Relaxed point defects in LiSrP (P63/mmc)

Each is one defect in a periodic cell, named by the atoms that it adds and removes. Nearby atoms may have rearranged, and its site needn't be the most stable one. Unless it was free, the lattice is the bulk crystal's, which may come from another functional.

Li in place of one P atom (Li17P15Sr16, charge -2, atomic moments summing to 0.6 μB), loosely relaxed in r2SCAN+rVV10:
48
Lattice="-6.5431 -3.7777 -8.0065 -6.5431 -3.7777 8.0065 -10.9052 3.7777 0" pbc="T T T"
P -8.742 -2.515 -6.047
Li -15.266 -1.259 -6.004
Li -10.917 -1.261 -5.982
P -13.085 -2.488 -5.931
Sr -10.95 -3.805 -4.04
Sr -17.445 -0.012 -3.986
Sr -13.112 0.008 -3.988
Sr -8.789 0.012 -4
Li -10.917 -6.303 -2.021
P -13.091 -5.041 -2.001
Li -8.88 -2.609 -2
Li -17.427 -2.527 -2.04
Li -13.097 -2.527 -1.984
P -19.664 -1.32 -2.003
P -15.248 -1.299 -1.966
P -10.975 -1.26 -2
Li -6.56 -1.27 -2.002
Li -10.901 1.281 -1.963
P -13.028 2.523 -1.974
Li -15.156 1.199 -1.939
Sr -13.07 -7.504 0.021
Sr -19.635 -3.806 -0.016
Sr -15.227 -3.799 0.024
Sr -10.952 -3.805 0.037
Sr -17.469 -0.063 -0.004
Sr -13.078 -0.012 0.02
Sr -8.732 0.009 -0.017
Sr -4.34 0.039 -0.011
Li -6.531 -1.276 1.672
P -21.782 -2.534 1.93
P -17.456 -2.524 2
P -13.086 -2.504 1.979
P -8.73 -2.537 2.044
Li -19.636 -1.27 1.976
Li -15.262 -1.257 2.003
Li -10.896 -1.264 2.014
Li -2.18 -1.249 1.987
P -15.253 1.251 2.025
P -10.892 1.266 2.001
Li -13.094 -5.02 2.333
Sr -10.86 -3.778 4.014
Sr -6.541 -3.734 3.979
Sr -13.091 0.013 3.983
Sr -8.672 -0.014 3.982
Li -13.083 -2.393 5.939
Li -8.713 -2.512 6.006
P -15.291 -1.223 5.967
P -10.872 -1.213 5.978

Li in place of one P atom (Li17P15Sr16, charge -4), loosely relaxed in r2SCAN+rVV10:
48
Lattice="-6.5431 -3.7777 -8.0065 -6.5431 -3.7777 8.0065 -10.9052 3.7777 0" pbc="T T T"
P -8.759 -2.485 -6.088
Li -15.277 -1.265 -6.016
Li -10.923 -1.252 -5.976
P -13.083 -2.484 -5.901
Sr -10.931 -3.794 -4.031
Sr -6.538 -3.744 -3.985
Sr -13.154 0.031 -3.974
Sr -8.807 0.009 -3.979
Li -17.423 -2.509 -2.081
P -13.087 -5.038 -2.016
Li -8.891 -2.617 -1.994
Li -21.831 -2.541 -2.031
Li -13.116 -2.526 -2.022
P -19.682 -1.339 -2.016
P -11 -1.266 -1.997
Li -6.553 -1.27 -2.024
P -15.243 -1.301 -1.948
Li -15.128 1.186 -1.899
Li -10.885 1.277 -1.926
P -12.996 2.535 -1.948
Sr -19.648 -3.858 -0.063
Sr -4.37 0.045 -0.051
Sr -13.054 -7.521 0.006
Sr -15.238 -3.795 -0.011
Sr -10.953 -3.805 0.004
Sr -17.469 -0.068 -0.045
Sr -13.046 -0.024 0.014
Sr -8.684 -0.007 -0.043
Li -6.525 -1.295 1.713
P -21.778 -2.533 1.876
Li -19.632 -1.278 1.919
Li -2.176 -1.217 1.941
P -8.715 -2.565 2.044
P -17.459 -2.525 1.98
P -13.084 -2.501 1.973
Li -15.266 -1.258 2
Li -10.87 -1.275 2.012
P -15.252 1.256 2.013
P -10.876 1.275 1.984
Li -13.109 -5 2.288
Sr -10.857 -3.799 4.023
Sr -6.555 -3.748 3.987
Sr -8.689 0.007 3.97
Sr -13.075 0.056 3.959
Li -13.083 -2.367 5.852
P -15.292 -1.22 5.923
P -10.849 -1.189 5.936
Li -8.701 -2.503 6.005

Li in place of one P atom (Li17P15Sr16, charge -1, atomic moments summing to 0.8 μB), loosely relaxed in r2SCAN+rVV10:
48
Lattice="-6.5431 -3.7777 -8.0065 -6.5431 -3.7777 8.0065 -10.9052 3.7777 0" pbc="T T T"
P -13.084 -2.5 -5.959
P -8.735 -2.514 -6.026
Li -15.266 -1.259 -6.004
Li -10.916 -1.258 -5.995
Sr -10.946 -3.803 -4.031
Sr -17.445 -0.035 -3.998
Sr -13.105 0.002 -3.992
Sr -8.794 0.023 -4.004
Li -10.917 -6.302 -2.004
P -13.085 -5.037 -2.001
Li -8.888 -2.614 -2
Li -17.432 -2.534 -2.021
Li -13.096 -2.527 -2
P -19.657 -1.313 -2.003
P -15.257 -1.297 -1.984
P -10.964 -1.257 -1.999
Li -6.561 -1.271 -2.002
Li -10.91 1.281 -1.982
P -13.038 2.53 -1.985
Li -15.14 1.187 -1.948
Sr -13.074 -7.516 0.013
Sr -19.637 -3.797 -0.012
Sr -15.235 -3.794 0.01
Sr -10.947 -3.802 0.028
Sr -17.462 -0.073 -0.001
Sr -13.074 -0.014 0.014
Sr -8.752 0.02 -0.004
Sr -4.323 0.043 -0.005
Li -6.535 -1.272 1.773
P -21.793 -2.528 1.956
P -17.454 -2.522 2
P -13.085 -2.506 1.983
P -8.725 -2.531 2.024
Li -19.634 -1.27 1.99
Li -15.261 -1.257 2.002
Li -10.9 -1.264 2.022
Li -2.182 -1.253 1.98
P -15.254 1.253 2.02
P -10.902 1.26 2.001
Li -13.092 -5.025 2.231
Sr -10.848 -3.766 4.008
Sr -6.541 -3.743 3.993
Sr -13.091 0.017 3.989
Sr -8.684 -0.01 3.99
Li -13.084 -2.374 5.949
Li -8.705 -2.507 6.005
P -15.294 -1.233 5.986
P -10.871 -1.224 5.989

Sr in place of one P atom (Li16P15Sr17, charge +1, atomic moments summing to 0.6 μB), relaxed in r2SCAN+rVV10:
48
Lattice="-6.5431 -3.7777 -8.0065 -6.5431 -3.7777 8.0065 -10.9052 3.7777 0" pbc="T T T"
P -8.798 -2.495 -6.108
P -13.13 -2.454 -5.944
Li -15.298 -1.214 -5.943
Li -10.948 -1.194 -5.902
Sr -17.877 -0.327 -4.3
Sr -10.939 -3.796 -4.065
Sr -15.244 -3.761 -4.019
Sr -13.086 -0.022 -3.926
Sr -5.066 -2.156 -2.8
Li -10.937 -6.31 -2.138
Li -8.706 -2.526 -2.065
P -8.806 -5.066 -1.995
P -13.117 -5.034 -2.024
Li -17.46 -2.455 -1.984
Li -13.11 -2.549 -2.035
P -10.881 -1.279 -2.03
Li -10.934 1.31 -1.934
P -2.338 -1.265 -1.759
P -15.317 -1.158 -1.84
Li -15.154 1.134 -0.284
Sr -13.048 -7.457 -0.016
Sr -19.684 -3.768 -0.007
Sr -15.28 -3.761 0.012
Sr -10.956 -3.84 -0.024
Sr -12.859 -0.205 -0.038
Sr -8.679 0.063 -0.031
Sr -4.462 0.338 0.02
Sr -17.726 -0.188 0.102
Li -2.309 -1.294 1.441
Li -6.509 -1.278 1.757
Li -15.289 -1.223 1.875
Li -10.847 -1.205 1.856
P -10.909 1.238 1.856
P -13.089 -2.485 1.975
P -8.724 -2.488 1.974
P -17.512 -2.506 2.072
P -4.387 -2.525 2.071
P -10.993 -6.268 2.186
Li -8.825 -5.075 2.156
Li -13.158 -5.001 2.223
Sr -10.81 -3.34 3.835
Sr -13.109 0.035 3.924
Sr -15.327 -3.726 3.98
Sr -6.563 -3.738 3.99
Li -13.08 -2.445 5.834
P -15.293 -1.247 5.987
P -10.912 -1.124 5.965
Li -8.754 -2.501 6.117

Sr in place of one P atom (Li16P15Sr17, charge +3), loosely relaxed in r2SCAN+rVV10:
48
Lattice="-6.5431 -3.7777 -8.0065 -6.5431 -3.7777 8.0065 -10.9052 3.7777 0" pbc="T T T"
P -8.779 -2.476 -6.055
P -13.139 -2.459 -5.952
Li -15.3 -1.211 -5.918
Li -10.951 -1.19 -5.914
Sr -17.903 -0.369 -4.311
Sr -10.936 -3.786 -4.059
Sr -15.258 -3.743 -3.99
Sr -13.032 -0.032 -3.955
Sr -4.982 -2.264 -2.86
Li -10.93 -6.272 -2.089
Li -13.093 -2.556 -2.094
P -13.12 -5.033 -2.02
P -8.773 -5.027 -1.999
Li -8.765 -2.511 -2.018
P -10.876 -1.267 -2.036
Li -17.483 -2.491 -1.946
P -15.321 -1.185 -1.854
Li -10.961 1.318 -1.907
P -2.37 -1.27 -1.77
Li -14.998 1.088 -0.377
Sr -13.028 -7.449 -0.017
Sr -19.694 -3.778 -0.001
Sr -15.274 -3.763 0.012
Sr -10.949 -3.819 -0.02
Sr -12.825 -0.289 -0.018
Sr -8.708 0.087 -0.027
Sr -17.682 -0.17 0.118
Sr -4.452 0.329 0.076
Li -2.293 -1.318 1.381
P -10.926 1.235 1.836
P -8.725 -2.467 1.937
P -4.426 -2.496 1.936
Li -15.294 -1.214 1.884
Li -10.85 -1.19 1.923
Li -6.565 -1.231 1.904
Li -8.815 -5.069 2.129
Li -13.142 -4.998 2.137
P -17.514 -2.497 2.051
P -13.096 -2.499 2.069
P -10.994 -6.258 2.205
Sr -10.762 -3.344 3.842
Sr -13.155 0.048 3.92
Sr -15.391 -3.683 3.961
Sr -6.558 -3.73 4
Li -13.136 -2.419 5.79
P -15.31 -1.219 5.977
P -10.948 -1.19 5.977
Li -8.752 -2.501 6.134

Sr in place of one P atom (Li16P15Sr17, charge +5), loosely relaxed in r2SCAN+rVV10:
48
Lattice="-6.5431 -3.7777 -8.0065 -6.5431 -3.7777 8.0065 -10.9052 3.7777 0" pbc="T T T"
P -8.772 -2.461 -6.081
P -13.138 -2.469 -5.953
Li -10.979 -1.196 -5.957
Li -15.296 -1.184 -5.842
Sr -17.933 -0.367 -4.332
Sr -10.894 -3.757 -4.049
Sr -15.239 -3.723 -3.991
Sr -13.022 -0.004 -3.96
Sr -8.989 0.057 -4.046
Sr -5.017 -2.236 -2.871
Li -13.066 -2.547 -2.189
Li -10.922 -6.262 -2.095
P -13.121 -5.027 -2.036
P -8.744 -5.022 -1.966
Li -17.477 -2.509 -1.985
P -10.873 -1.256 -1.999
P -15.315 -1.158 -1.931
P -2.419 -1.243 -1.8
Li -11.025 1.32 -1.83
Li -8.993 -2.647 -1.536
Li -14.852 1.069 -0.445
Sr -19.691 -3.866 -0.062
Sr -13.012 -7.436 -0.018
Sr -15.283 -3.732 0.021
Sr -8.779 0.217 0.04
Sr -11.058 -3.899 0.052
Sr -12.841 -0.428 0.07
Sr -4.428 0.349 0.109
Sr -17.547 -0.289 0.152
Li -13.181 2.461 1.287
P -8.702 -2.465 1.695
P -4.431 -2.496 1.844
P -10.952 1.251 1.824
Li -6.569 -1.233 1.945
P -17.515 -2.527 2.043
Li -19.708 -1.346 1.951
Li -10.837 -1.183 2.004
Li -15.281 -1.242 2.096
Li -13.162 -4.995 2.166
P -11.015 -6.245 2.253
P -13.073 -2.534 2.333
Sr -10.513 -3.365 3.799
Sr -13.149 0.206 3.863
Sr -6.585 -3.742 4.003
Li -13.113 -2.191 5.327
P -15.32 -1.243 5.927
P -10.936 -1.227 5.935
Li -8.736 -2.472 6.221

Sr in place of one P atom (Li16P15Sr17, charge -1, atomic moments summing to 1.2 μB), relaxed in r2SCAN+rVV10:
48
Lattice="-6.5431 -3.7777 -8.0065 -6.5431 -3.7777 8.0065 -10.9052 3.7777 0" pbc="T T T"
Sr -6.526 -3.758 -7.969
Li -10.94 -1.294 -6.092
P -8.732 -2.521 -6.034
P -13.088 -2.494 -5.878
Li -15.255 -1.237 -5.91
Sr -10.914 -3.824 -4.066
Sr -15.202 -3.804 -3.967
Sr -17.429 -0.1 -3.992
Sr -13.07 0.011 -3.986
Sr -7.155 -0.88 -2.176
P -13.027 -5.072 -2.001
Li -21.789 -2.586 -2.001
Li -17.413 -2.56 -1.951
Li -12.999 -2.527 -2.035
P -19.636 -1.394 -2.007
P -15.199 -1.302 -1.977
P -10.812 -1.241 -2.011
Li -15.138 1.189 -1.957
Li -10.847 1.254 -1.966
P -12.995 2.497 -1.996
Li -9.073 -2.856 -1.909
Sr -19.648 -3.783 0.049
Sr -15.184 -3.821 -0.034
Sr -17.482 -0.035 0.017
Sr -13.033 0 -0.005
Sr -4.324 0.008 0.009
Sr -10.973 -3.835 0.088
Sr -8.832 0.081 0.24
Li -6.536 -1.263 1.768
Li -15.255 -1.218 1.837
P -17.467 -2.506 1.888
Li -8.728 -5.037 1.988
P -21.781 -2.541 1.964
P -13.092 -2.508 1.956
Li -2.178 -1.257 1.981
P -15.236 1.249 2.014
P -10.918 1.264 2.032
P -8.737 -2.538 2.075
Li -10.919 -1.284 2.077
Li -13.084 -5.054 2.279
Sr -15.509 -3.639 3.704
Sr -10.816 -3.775 3.996
Sr -6.524 -3.748 3.974
Sr -13.09 -0.006 3.952
Li -8.66 -2.553 6.01
P -15.23 -1.358 5.967
P -10.79 -1.232 5.99
Li -12.956 -2.074 6.053

Sr in place of one P atom (Li16P15Sr17, charge -3, atomic moments summing to 0.6 μB), loosely relaxed in r2SCAN+rVV10:
48
Lattice="-6.5431 -3.7777 -8.0065 -6.5431 -3.7777 8.0065 -10.9052 3.7777 0" pbc="T T T"
Sr -6.533 -3.765 -7.984
P -8.732 -2.529 -6.134
Li -10.922 -1.283 -6.101
Li -15.279 -1.237 -5.907
P -13.079 -2.488 -5.842
Sr -10.881 -3.796 -4.07
Sr -15.208 -3.799 -3.973
Sr -17.458 -0.02 -3.98
Sr -13.058 0.006 -4.002
Sr -7.211 -0.853 -2.164
P -13.014 -5.085 -2.02
Li -9.045 -2.836 -1.981
Li -21.785 -2.603 -2.024
Li -17.42 -2.545 -1.986
Li -12.992 -2.533 -2.027
P -19.642 -1.397 -2.037
P -15.197 -1.312 -2.023
P -10.801 -1.243 -2.005
Li -15.138 1.184 -1.995
Li -10.814 1.244 -1.981
P -12.971 2.491 -2.039
Sr -15.195 -3.806 -0.058
Sr -19.657 -3.808 0.03
Sr -6.603 -3.78 -0.001
Sr -13.034 0.015 -0.028
Sr -4.357 -0.012 -0.014
Sr -10.919 -3.809 0.051
Sr -8.805 0.072 0.22
P -13.086 -2.497 1.842
Li -6.536 -1.258 1.799
Li -15.271 -1.226 1.806
P -21.789 -2.534 1.949
P -17.456 -2.505 1.865
Li -8.734 -5.037 2.013
Li -10.907 -1.278 2.026
P -15.23 1.247 2.007
P -10.927 1.27 2.011
Li -13.072 2.518 1.98
P -8.734 -2.54 2.121
Li -13.092 -5.037 2.212
Sr -15.45 -3.661 3.7
Sr -13.091 -0.052 3.935
Sr -10.885 -3.759 4.006
Sr -6.522 -3.763 3.968
Li -8.661 -2.56 6.011
Li -12.953 -2.102 6.028
P -15.21 -1.367 5.974
P -10.795 -1.216 5.965

Sr in place of one P atom (Li16P15Sr17, charge +2, atomic moments summing to 0.3 μB), relaxed in r2SCAN+rVV10:
48
Lattice="-6.5431 -3.7777 -8.0065 -6.5431 -3.7777 8.0065 -10.9052 3.7777 0" pbc="T T T"
P -8.798 -2.489 -6.094
P -13.13 -2.459 -5.954
Li -15.295 -1.212 -5.933
Li -10.95 -1.196 -5.922
Sr -17.903 -0.335 -4.318
Sr -10.942 -3.789 -4.063
Sr -15.238 -3.762 -4.024
Sr -13.043 -0.035 -3.947
Sr -4.991 -2.233 -2.789
Li -10.919 -6.284 -2.15
Li -8.744 -2.495 -2.055
P -13.119 -5.031 -2.024
P -8.769 -5.025 -1.995
Li -17.467 -2.495 -1.978
Li -13.106 -2.549 -2.038
P -10.878 -1.263 -2.024
Li -10.945 1.326 -1.905
P -2.355 -1.267 -1.765
P -15.324 -1.186 -1.843
Li -15.137 1.141 -0.251
Sr -13.039 -7.44 -0.014
Sr -19.697 -3.775 -0.008
Sr -15.267 -3.776 0.018
Sr -10.959 -3.838 -0.023
Sr -12.86 -0.214 -0.033
Sr -8.684 0.081 -0.022
Sr -4.458 0.335 0.043
Sr -17.704 -0.191 0.118
Li -2.304 -1.298 1.434
Li -6.509 -1.28 1.771
Li -10.847 -1.195 1.845
P -10.909 1.244 1.84
P -8.728 -2.484 1.95
Li -15.286 -1.219 1.882
P -13.091 -2.485 1.992
Li -8.817 -5.077 2.149
P -17.515 -2.506 2.053
P -4.384 -2.523 2.083
P -10.988 -6.262 2.216
Li -13.157 -4.998 2.259
Sr -10.803 -3.346 3.808
Sr -13.11 0.045 3.913
Sr -15.378 -3.695 3.954
Sr -6.561 -3.733 3.996
Li -13.135 -2.439 5.794
P -15.302 -1.228 5.985
P -10.941 -1.189 5.955
Li -8.753 -2.507 6.11

Sr in place of one P atom (Li16P15Sr17, charge +4, atomic moments summing to 0.2 μB), loosely relaxed in r2SCAN+rVV10:
48
Lattice="-6.5431 -3.7777 -8.0065 -6.5431 -3.7777 8.0065 -10.9052 3.7777 0" pbc="T T T"
P -8.776 -2.469 -6.053
P -13.137 -2.467 -5.955
Li -15.297 -1.209 -5.896
Li -10.961 -1.192 -5.943
Sr -17.901 -0.378 -4.328
Sr -10.931 -3.79 -4.071
Sr -15.252 -3.737 -3.989
Sr -13.028 -0.033 -3.958
Sr -4.998 -2.266 -2.872
Li -10.928 -6.267 -2.085
Li -13.08 -2.556 -2.126
P -13.117 -5.027 -2.014
P -8.761 -5.023 -1.992
Li -17.482 -2.496 -1.957
P -10.87 -1.264 -2.027
Li -8.854 -2.574 -1.947
P -15.321 -1.179 -1.882
Li -10.989 1.316 -1.868
P -2.399 -1.26 -1.785
Li -14.927 1.081 -0.409
Sr -13.021 -7.448 -0.015
Sr -19.701 -3.81 -0.013
Sr -10.957 -3.831 0.004
Sr -15.271 -3.744 0.019
Sr -12.833 -0.348 0.022
Sr -8.735 0.127 0.003
Sr -17.637 -0.203 0.139
Sr -4.448 0.334 0.089
Li -2.288 -1.314 1.347
P -10.935 1.234 1.82
P -8.714 -2.466 1.875
P -4.437 -2.492 1.887
Li -6.574 -1.231 1.947
P -17.516 -2.507 2.046
Li -15.294 -1.219 1.971
Li -10.845 -1.192 1.962
Li -13.14 -4.994 2.122
Li -19.713 -1.31 2.089
P -10.999 -6.256 2.221
P -13.092 -2.513 2.178
Sr -10.665 -3.352 3.834
Sr -13.152 0.106 3.897
Sr -15.445 -3.69 3.957
Sr -6.578 -3.729 4.008
Li -13.133 -2.3 5.639
P -15.321 -1.228 5.959
P -10.942 -1.201 5.97
Li -8.745 -2.486 6.176

Sr in place of one P atom (Li16P15Sr17, charge -2, atomic moments summing to 0.2 μB), loosely relaxed in r2SCAN+rVV10:
48
Lattice="-6.5431 -3.7777 -8.0065 -6.5431 -3.7777 8.0065 -10.9052 3.7777 0" pbc="T T T"
P -8.743 -2.53 -6.131
Li -10.933 -1.297 -6.112
Li -15.27 -1.233 -5.88
P -13.084 -2.488 -5.846
Sr -10.883 -3.802 -4.053
Sr -17.458 -0.047 -3.978
Sr -13.068 -0.003 -3.971
Sr -15.196 -3.796 -3.939
Sr -7.147 -0.87 -2.147
P -13.013 -5.082 -2.004
Li -9.069 -2.85 -1.961
Li -21.783 -2.602 -2.002
Li -17.412 -2.547 -1.962
Li -13 -2.533 -2.021
P -19.639 -1.402 -1.979
P -15.199 -1.307 -1.977
P -10.82 -1.238 -1.976
Li -15.147 1.193 -1.975
Li -10.831 1.249 -1.966
P -12.983 2.491 -2.021
Sr -15.179 -3.816 -0.06
Sr -13.075 -7.537 0.024
Sr -17.494 -0.035 0.01
Sr -13.039 0.006 -0.009
Sr -4.335 -0.014 -0.01
Sr -19.656 -3.784 0.057
Sr -10.967 -3.836 0.071
Sr -8.819 0.1 0.244
Li -6.534 -1.261 1.793
Li -15.259 -1.227 1.834
P -17.462 -2.509 1.876
P -13.085 -2.505 1.924
Li -8.732 -5.036 2.012
P -21.792 -2.538 1.975
P -15.234 1.248 2.013
P -10.919 1.267 2.032
Li -13.079 2.52 1.99
P -8.738 -2.539 2.081
Li -10.914 -1.28 2.069
Li -13.104 -5.047 2.234
Sr -15.491 -3.694 3.729
Sr -10.841 -3.753 4.002
Sr -6.521 -3.751 3.989
Sr -13.098 -0.021 3.967
P -15.221 -1.371 5.949
Li -8.66 -2.558 6.013
P -10.789 -1.22 5.974
Li -12.95 -2.077 6.111

Sr in place of one P atom (Li16P15Sr17, charge -4, atomic moments summing to 0.3 μB), loosely relaxed in r2SCAN+rVV10:
48
Lattice="-6.5431 -3.7777 -8.0065 -6.5431 -3.7777 8.0065 -10.9052 3.7777 0" pbc="T T T"
P -8.739 -2.528 -6.119
Li -10.919 -1.29 -6.088
Li -15.278 -1.235 -5.921
P -13.08 -2.489 -5.829
Sr -10.893 -3.804 -4.065
Sr -15.216 -3.796 -3.977
Sr -17.452 -0.033 -3.972
Sr -13.051 0.009 -4.005
Sr -7.198 -0.808 -2.173
P -13.014 -5.088 -2.026
Li -9.04 -2.829 -1.972
Li -21.778 -2.609 -2.021
Li -17.426 -2.551 -1.997
Li -12.994 -2.529 -2.026
P -19.644 -1.398 -2.048
P -15.194 -1.312 -2.009
P -10.807 -1.246 -2.018
Li -15.144 1.192 -2.013
Li -10.814 1.245 -1.965
P -12.983 2.49 -2.03
Sr -15.197 -3.813 -0.055
Sr -13.076 -7.533 0.025
Sr -19.651 -3.817 0.035
Sr -6.598 -3.783 -0.002
Sr -13.043 0.02 -0.035
Sr -4.365 -0.008 -0.005
Sr -10.922 -3.812 0.051
Sr -8.799 0.057 0.228
Li -6.536 -1.265 1.809
Li -15.261 -1.232 1.816
P -21.787 -2.534 1.929
P -17.454 -2.511 1.859
P -13.083 -2.511 1.861
Li -8.743 -5.04 1.977
Li -10.913 -1.284 2.019
P -15.232 1.245 2.005
P -10.93 1.273 1.978
Li -13.078 2.522 1.977
P -8.736 -2.549 2.113
Li -13.086 -5.042 2.28
Sr -15.45 -3.658 3.721
Sr -13.088 -0.043 3.93
Sr -10.875 -3.753 4.011
Sr -17.425 -0.004 3.965
P -10.791 -1.206 5.948
Li -8.665 -2.562 5.987
Li -12.946 -2.071 6.04
P -15.205 -1.363 5.955

One P vacancy (Li32P31Sr32, charge +3), relaxed in r2SCAN+rVV10:
95
Lattice="2.181 11.333 -8.0065 2.181 11.333 8.0065 10.9052 -3.7777 -8.0065" pbc="T T T"
Li 13.087 10.073 -13.999
P 10.923 8.824 -13.924
Li 10.894 1.256 -10.007
Li 8.731 5.059 -10.007
P 10.956 6.313 -10.008
Li 10.662 8.672 -10.005
Li 6.567 8.807 -10.008
P 8.765 10.108 -10.008
Li 13.086 12.853 -10.006
P 10.897 13.791 -10.008
Sr 6.562 3.794 -8.004
Sr 10.896 3.762 -8.005
Sr 8.688 7.533 -7.959
Sr 4.387 7.561 -8.004
Sr 6.526 11.33 -8.005
Sr 13.083 15.137 -7.974
Sr 10.738 11.425 -7.883
P 10.924 8.823 -6.093
P 13.083 12.571 -6.087
P 6.532 1.26 -6.029
Li 8.722 2.542 -6.04
P 4.37 5.04 -5.976
P 8.719 5.035 -5.999
Li 6.544 6.295 -5.978
Li 10.877 6.294 -5.969
P 2.177 8.802 -6.028
P 6.54 8.808 -5.999
Li 8.71 10.048 -5.969
Li 4.383 10.058 -6.039
Li 13.087 10.073 -6.019
P 8.713 12.593 -5.982
Li 6.562 13.841 -6.047
Li 10.903 13.875 -5.971
P 10.9 16.368 -6.011
Li 13.058 17.627 -6.043
P 10.902 1.238 -5.924
P 4.343 12.598 -5.922
Sr 8.558 0.092 -4.127
Sr 2.178 11.14 -4.126
Sr 4.528 15.206 -4.129
Sr 2.168 3.769 -3.977
Sr 6.531 3.795 -3.998
Sr 10.903 3.803 -4.035
Sr 4.372 7.534 -3.998
Sr 8.714 7.548 -3.984
Sr 13.08 7.56 -3.98
Sr 6.566 11.315 -4.035
Sr 10.907 11.323 -3.98
Sr 8.743 15.127 -4.006
Sr 13.076 15.095 -4.005
Sr 6.568 18.894 -4.006
Sr 10.87 18.866 -4.05
Li 2.174 1.248 -2.002
Li 6.507 1.274 -2.001
P 4.349 2.507 -2.002
Li 4.351 5.029 -2.001
Li 8.734 5.02 -2
P 2.165 6.288 -2.002
P 6.542 6.294 -2.001
P 10.908 6.289 -2.001
Li 2.177 8.773 -2.001
Li 6.535 8.828 -2.001
Li 10.893 8.806 -2
P 4.307 10.094 -2.001
P 8.721 10.077 -2.001
P 13.078 10.067 -2.001
Li 4.589 12.459 -2.005
Li 8.701 12.595 -2
P 6.494 13.889 -2.001
P 10.903 13.864 -2.002
Li 6.576 16.387 -2
P 4.372 17.566 -2.001
P 8.737 17.635 -2.001
Li 4.354 20.123 -2
P 6.555 21.396 -2.002
Sr 2.168 3.769 -0.026
Sr 6.531 3.794 -0.005
Sr 4.372 7.534 -0.005
Sr 8.714 7.548 -0.02
Sr 13.081 7.56 -0.023
Sr 6.564 11.316 0.031
Sr 10.908 11.324 -0.023
Sr 2.179 11.14 0.124
Sr 4.528 15.205 0.126
P 4.343 12.598 1.92
P 4.37 5.04 1.972
Li 2.182 6.316 1.958
Li 6.544 6.295 1.973
P 2.177 8.802 2.024
P 6.54 8.808 1.995
Li 8.71 10.048 1.963
Li 4.383 10.058 2.036
Li 6.562 13.841 2.043
Li 4.364 17.649 2.043
Sr 6.526 11.33 4.001

One interstitial Li atom (Li33P32Sr32, charge +1), relaxed in r2SCAN+rVV10:
97
Lattice="2.181 11.333 -8.0065 2.181 11.333 8.0065 10.9052 -3.7777 -8.0065" pbc="T T T"
P 10.894 8.793 -14.016
Sr 10.932 11.307 -12.016
Li 10.882 1.253 -9.997
Li 8.694 5.02 -10.002
P 10.894 6.291 -10.006
Li 6.525 8.798 -10
Li 10.92 8.794 -10.006
P 8.751 10.042 -10.005
P 13.103 10.057 -10.002
Li 8.726 12.585 -10.011
Li 13.089 12.577 -10.001
P 10.895 13.84 -10.005
Sr 10.882 3.782 -8.007
Sr 8.714 7.536 -8.007
Sr 6.693 11.234 -7.995
Sr 10.928 11.307 -7.995
Sr 8.72 15.108 -8.003
Sr 13.055 15.094 -8.004
Sr 15.103 18.79 -7.998
P 4.356 12.59 -6.197
Li 10.91 -1.271 -6.131
Li 4.353 10.084 -6.123
Li 6.524 13.841 -6.128
P 6.543 1.239 -5.999
P 10.896 1.26 -6.004
Li 8.712 2.511 -6.004
P 4.345 5.047 -5.999
P 8.697 5.022 -6.007
Li 6.529 6.291 -6.003
Li 10.863 6.273 -6.048
P 2.158 8.816 -6.009
P 6.536 8.808 -6.003
P 10.895 8.795 -5.993
Li 8.742 10.047 -5.951
P 8.724 12.572 -6.001
P 13.077 12.591 -6
Li 10.893 13.842 -6.001
P 10.878 16.354 -5.998
Li 13.043 17.604 -5.951
Li 13.089 10.061 -5.892
Sr 4.511 -0.103 -4.011
Sr 6.543 3.778 -4
Sr 10.874 3.761 -3.997
Sr 2.166 3.957 -4.009
Sr 8.695 7.537 -3.997
Sr 12.925 7.463 -4.005
Sr 4.352 7.591 -4.009
Sr 2.183 11.336 -4.026
Sr 6.528 11.341 -4.02
Sr 10.893 11.335 -3.994
Sr 4.359 15.094 -4.02
Sr 8.69 15.091 -4.007
Sr 13.062 15.112 -3.995
Sr 6.538 18.877 -3.994
Sr 10.894 18.867 -3.995
P 4.283 2.473 -1.999
Li 4.358 5.042 -2.004
Li 8.7 5.023 -1.995
P 2.167 6.337 -1.998
P 6.528 6.294 -1.998
P 10.864 6.272 -1.999
Li 2.17 8.839 -1.999
Li 6.532 8.826 -1.995
Li 10.889 8.818 -1.996
P 13.152 10.027 -1.992
P 4.355 10.098 -1.997
P 8.713 10.076 -1.998
Li 4.356 12.59 -1.998
Li 8.7 12.587 -2.001
P 6.517 13.837 -2
P 10.887 13.836 -1.997
Li 6.525 16.352 -2.003
P 4.358 17.618 -1.998
P 8.701 17.622 -1.997
Li 4.356 20.13 -1.998
Li 2.165 1.259 -0.866
Sr 2.172 3.964 0.014
Sr 8.694 7.537 0.002
Sr 4.352 7.59 0.011
Sr 2.181 11.334 0.027
Sr 6.529 11.345 0.024
Sr 10.889 11.335 -0.003
Sr 4.365 15.093 0.024
Sr 8.687 15.09 0.012
Sr 6.536 18.873 -0.003
P 4.345 5.048 2.006
Li 6.529 6.29 2.004
P 2.158 8.817 2.014
P 6.538 8.807 2.005
Li 8.742 10.047 1.957
Li 4.348 17.658 1.957
Li 2.167 6.327 2.056
Li 4.353 10.083 2.116
Li 6.523 13.841 2.144
P 4.354 12.589 2.204
Li 4.356 12.585 4.911
P 4.353 10.152 6.014
